Relaxed structures: Fm-3m BaF2(111) on Pm-3m LaAlO3(110)

5 cells of BaF2(111) on 4 of LaAlO3(110), with [1-21] along [001]; the film is strained by +0.1% and −1.9% in the plane and +0.8% along its normal. The learned potential PET-MAD placed the film on the substrate, for up to three pairs of terminations. DFT then relaxed up to 6 Å on each side of the interface, with the rest of the substrate held and the rest of the film rigid, and the same atoms of each slab alone.

The interface (28 Al, 30 Ba, 60 F, 28 La and 84 O atoms), relaxed in r2SCAN+rVV10:
230
Lattice="-7.5497 0 0 -3.7748 -10.6769 0 0 0 53.76" pbc="T T F"
O -9.436 -6.353 7.297
O -5.662 -6.353 7.297
O -5.662 -1.015 7.297
O -1.887 -1.015 7.297
O -7.549 -8.148 8.197
O -3.774 -8.148 8.197
O -7.549 -2.81 8.197
O -3.774 -2.81 8.197
La -7.549 -5.402 8.261
La -3.774 -5.402 8.261
La -7.549 -0.063 8.261
La -3.774 -0.063 8.261
Al -9.435 -7.852 8.371
Al -5.661 -7.852 8.371
Al -5.661 -2.514 8.371
Al -1.886 -2.514 8.371
O -9.435 -9.399 9.506
O -5.661 -9.399 9.506
O -5.661 -4.06 9.506
O -1.886 -4.06 9.506
O -9.437 -6.782 9.823
O -5.662 -6.782 9.823
O -5.662 -1.443 9.823
O -1.887 -1.443 9.823
Al -9.436 -10.673 10.981
O -7.549 -10.658 10.981
Al -5.661 -10.673 10.981
O -3.775 -10.658 10.981
La -7.551 -8.03 11.007
La -3.777 -8.03 11.007
O -7.549 -5.319 10.981
Al -5.661 -5.335 10.981
O -3.775 -5.319 10.981
Al -1.887 -5.335 10.981
La -7.551 -2.691 11.007
La -3.777 -2.691 11.007
O -9.436 -9.297 12.275
O -5.662 -9.297 12.275
O -5.662 -3.958 12.275
O -1.887 -3.958 12.275
O -9.435 -6.613 12.389
O -5.66 -6.613 12.389
O -5.66 -1.274 12.389
O -1.885 -1.274 12.389
Al -9.437 -8.008 13.657
O -7.55 -8.008 13.657
Al -5.662 -8.008 13.657
O -3.775 -8.008 13.657
La -7.55 -5.338 13.657
La -3.775 -5.338 13.657
O -7.55 -2.669 13.657
Al -5.662 -2.669 13.657
O -3.775 -2.669 13.657
Al -1.887 -2.669 13.657
La -3.775 0 13.657
La 0 0 13.657
O -9.437 -9.342 14.992
O -5.662 -9.342 14.992
O -9.437 -6.673 14.992
O -5.662 -6.673 14.992
O -5.662 -4.004 14.992
O -1.887 -4.004 14.992
O -5.662 -1.335 14.992
O -1.887 -1.335 14.992
La -7.55 -8.008 16.326
La -3.775 -8.008 16.326
O -7.55 -5.338 16.326
Al -5.662 -5.338 16.326
O -3.775 -5.338 16.326
Al -1.887 -5.338 16.326
La -7.55 -2.669 16.326
La -3.775 -2.669 16.326
Al -5.662 0 16.326
O -3.775 0 16.326
Al -1.887 0 16.326
O 0 0 16.326
O -9.437 -9.342 17.661
O -5.662 -9.342 17.661
O -9.437 -6.673 17.661
O -5.662 -6.673 17.661
O -5.662 -4.004 17.661
O -1.887 -4.004 17.661
O -5.662 -1.335 17.661
O -1.887 -1.335 17.661
Al -9.437 -8.008 18.995
O -7.55 -8.008 18.995
Al -5.662 -8.008 18.995
O -3.775 -8.008 18.995
La -7.55 -5.338 18.995
La -3.775 -5.338 18.995
O -7.55 -2.669 18.995
Al -5.662 -2.669 18.995
O -3.775 -2.669 18.995
Al -1.887 -2.669 18.995
La -3.775 0 18.995
La 0 0 18.995
O -9.444 -6.636 20.299
O -5.655 -6.639 20.295
O -5.686 -1.294 20.298
O -1.865 -1.298 20.302
O -9.389 -9.304 20.392
O -5.707 -9.313 20.366
O -5.644 -3.974 20.371
O -1.901 -3.975 20.36
La -3.783 -8.008 21.64
O -3.773 -10.548 21.651
La -7.527 -8.004 21.676
Al -9.428 -5.32 21.669
O -7.543 -5.316 21.658
Al -5.668 -5.338 21.676
O -3.774 -5.341 21.692
La -7.549 -2.718 21.677
La -3.774 -2.671 21.69
O -3.778 -0.096 21.716
Al -5.665 -0.01 21.679
Al -1.889 -0.006 21.666
O -5.663 -6.756 22.902
O -9.4 -6.689 22.916
O -5.837 -1.396 22.925
O -1.715 -1.391 22.933
O -5.754 -9.406 23.085
O -5.656 -4.072 23.12
O -1.891 -4.036 23.088
O -9.336 -9.421 23.168
O -3.731 -8.158 24.183
Al -9.433 -7.874 24.248
O -3.783 -2.461 24.153
Al -5.623 -7.957 24.341
La -3.82 -5.397 24.28
La -0.067 -0.084 24.252
La -7.543 -10.658 24.379
O -7.558 -8.005 24.41
Al -1.896 -2.6 24.38
Al -5.65 -2.547 24.371
La -7.549 -5.369 24.459
O -7.529 -2.86 24.519
O -5.556 -6.487 25.468
O -9.612 -6.713 25.612
O -1.832 -1.168 25.56
O -5.774 -1.019 25.578
F -2.204 -3.884 25.69
F -5.294 -3.789 25.741
F -5.474 -9.177 25.756
F -7.974 -9.634 26.812
F -7.74 -5.173 27.002
Ba -6.832 -2.914 27.546
Ba -10.37 -9.517 27.602
Ba -6.682 -7.455 27.552
Ba -2.74 -5.366 27.734
Ba -3.008 -1.02 27.763
F -5.267 -9.678 28.571
F -9.187 -7.516 28.646
F -5.237 -5.172 28.553
F -1.692 -3.091 28.618
F -5.496 -0.941 28.661
F -10.414 -9.536 30.287
F -6.614 -7.418 30.296
F -6.669 -3.11 30.29
F -2.814 -5.298 30.392
F -2.881 -0.996 30.409
Ba -5.367 -5.257 31.201
Ba -5.352 -9.534 31.26
Ba -9.118 -7.426 31.294
Ba -1.584 -3.142 31.294
Ba -5.386 -1.004 31.298
F -7.861 -9.544 32.183
F -4.086 -7.409 32.183
F -7.861 -5.273 32.183
F -4.086 -3.138 32.183
F -7.861 -1.003 32.183
F -5.366 -9.543 33.95
F -9.14 -7.408 33.95
F -5.366 -5.272 33.95
F -1.591 -3.137 33.95
F -5.366 -1.002 33.95
Ba -7.872 -9.544 34.858
Ba -4.097 -7.408 34.858
Ba -7.872 -5.273 34.858
Ba -4.097 -3.138 34.858
Ba -7.872 -1.002 34.858
F -10.378 -9.544 35.766
F -6.603 -7.409 35.766
F -2.828 -5.273 35.766
F -6.603 -3.138 35.766
F -2.828 -1.003 35.766
F -7.882 -9.543 37.533
F -4.107 -7.408 37.533
F -7.882 -5.272 37.533
F -4.107 -3.137 37.533
F -7.882 -1.002 37.533
Ba -10.388 -9.544 38.441
Ba -6.613 -7.408 38.441
Ba -2.838 -5.273 38.441
Ba -6.613 -3.138 38.441
Ba -2.838 -1.002 38.441
F -5.345 -9.544 39.349
F -9.119 -7.409 39.349
F -5.345 -5.273 39.349
F -1.57 -3.138 39.349
F -5.345 -1.003 39.349
F -10.399 -9.543 41.116
F -6.624 -7.408 41.116
F -2.849 -5.272 41.116
F -6.624 -3.137 41.116
F -2.849 -1.002 41.116
Ba -5.356 -9.544 42.036
Ba -9.13 -7.409 42.036
Ba -5.356 -5.273 42.036
Ba -1.581 -3.138 42.036
Ba -5.356 -1.003 42.036
F -7.855 -9.542 42.963
F -4.08 -7.407 42.963
F -7.855 -5.272 42.963
F -4.08 -3.136 42.963
F -7.855 -1.001 42.963
F -5.362 -9.545 44.689
F -9.137 -7.41 44.689
F -5.362 -5.274 44.689
F -1.587 -3.139 44.689
F -5.362 -1.004 44.689
Ba -7.868 -9.546 45.616
Ba -4.093 -7.411 45.616
Ba -7.868 -5.276 45.616
Ba -4.093 -3.14 45.616
Ba -7.868 -1.005 45.616
F -10.374 -9.543 46.466
F -6.599 -7.408 46.466
F -2.825 -5.272 46.466
F -6.599 -3.137 46.466
F -2.825 -1.002 46.466

The strained slab of Fm-3m BaF2(111) alone (30 Ba and 60 F atoms), relaxed in r2SCAN+rVV10:
90
Lattice="-7.5497 0 0 -3.7748 -10.6769 0 0 0 33.6" pbc="T T F"
F -7.833 -9.549 6.987
F -4.054 -7.414 6.988
F -7.829 -5.282 6.987
F -4.057 -3.143 6.983
F -7.832 -1.009 6.99
Ba -10.342 -9.55 7.835
Ba -6.565 -7.414 7.834
Ba -2.789 -5.278 7.832
Ba -6.564 -3.144 7.835
Ba -2.793 -1.007 7.832
F -5.296 -9.55 8.762
F -9.067 -7.412 8.762
F -5.293 -5.277 8.76
F -1.519 -3.141 8.76
F -5.293 -1.007 8.761
F -10.348 -9.544 10.488
F -6.571 -7.41 10.487
F -2.799 -5.274 10.485
F -6.573 -3.139 10.488
F -2.798 -1.004 10.485
Ba -5.301 -9.546 11.414
Ba -9.076 -7.41 11.416
Ba -5.302 -5.275 11.415
Ba -1.528 -3.138 11.414
Ba -5.302 -1.004 11.415
F -7.803 -9.544 12.334
F -4.028 -7.409 12.334
F -7.803 -5.274 12.334
F -4.028 -3.138 12.334
F -7.803 -1.003 12.334
F -5.307 -9.543 14.101
F -9.082 -7.408 14.101
F -5.307 -5.273 14.101
F -1.532 -3.137 14.101
F -5.307 -1.002 14.101
Ba -7.813 -9.544 15.009
Ba -4.038 -7.409 15.009
Ba -7.813 -5.273 15.009
Ba -4.038 -3.138 15.009
Ba -7.813 -1.002 15.009
F -10.319 -9.544 15.918
F -6.544 -7.409 15.918
F -2.769 -5.274 15.918
F -6.544 -3.138 15.918
F -2.769 -1.003 15.918
F -7.824 -9.543 17.684
F -4.049 -7.408 17.684
F -7.824 -5.273 17.684
F -4.049 -3.137 17.684
F -7.824 -1.002 17.684
Ba -10.329 -9.544 18.593
Ba -6.555 -7.409 18.593
Ba -2.78 -5.273 18.593
Ba -6.555 -3.138 18.593
Ba -2.78 -1.002 18.593
F -5.286 -9.544 19.501
F -9.061 -7.409 19.501
F -5.286 -5.274 19.501
F -1.511 -3.138 19.501
F -5.286 -1.003 19.501
F -10.34 -9.543 21.267
F -6.566 -7.408 21.267
F -2.791 -5.273 21.267
F -6.566 -3.137 21.267
F -2.791 -1.002 21.267
Ba -5.297 -9.544 22.187
Ba -9.072 -7.409 22.187
Ba -5.297 -5.274 22.187
Ba -1.522 -3.138 22.187
Ba -5.297 -1.003 22.187
F -7.796 -9.543 23.114
F -4.021 -7.407 23.114
F -7.796 -5.272 23.114
F -4.021 -3.136 23.114
F -7.796 -1.001 23.114
F -5.303 -9.545 24.84
F -9.078 -7.41 24.84
F -5.303 -5.275 24.84
F -1.529 -3.139 24.84
F -5.303 -1.004 24.84
Ba -7.809 -9.547 25.768
Ba -4.035 -7.411 25.768
Ba -7.809 -5.276 25.768
Ba -4.035 -3.14 25.768
Ba -7.809 -1.005 25.768
F -10.316 -9.543 26.617
F -6.541 -7.408 26.617
F -2.766 -5.272 26.617
F -6.541 -3.137 26.617
F -2.766 -1.002 26.617
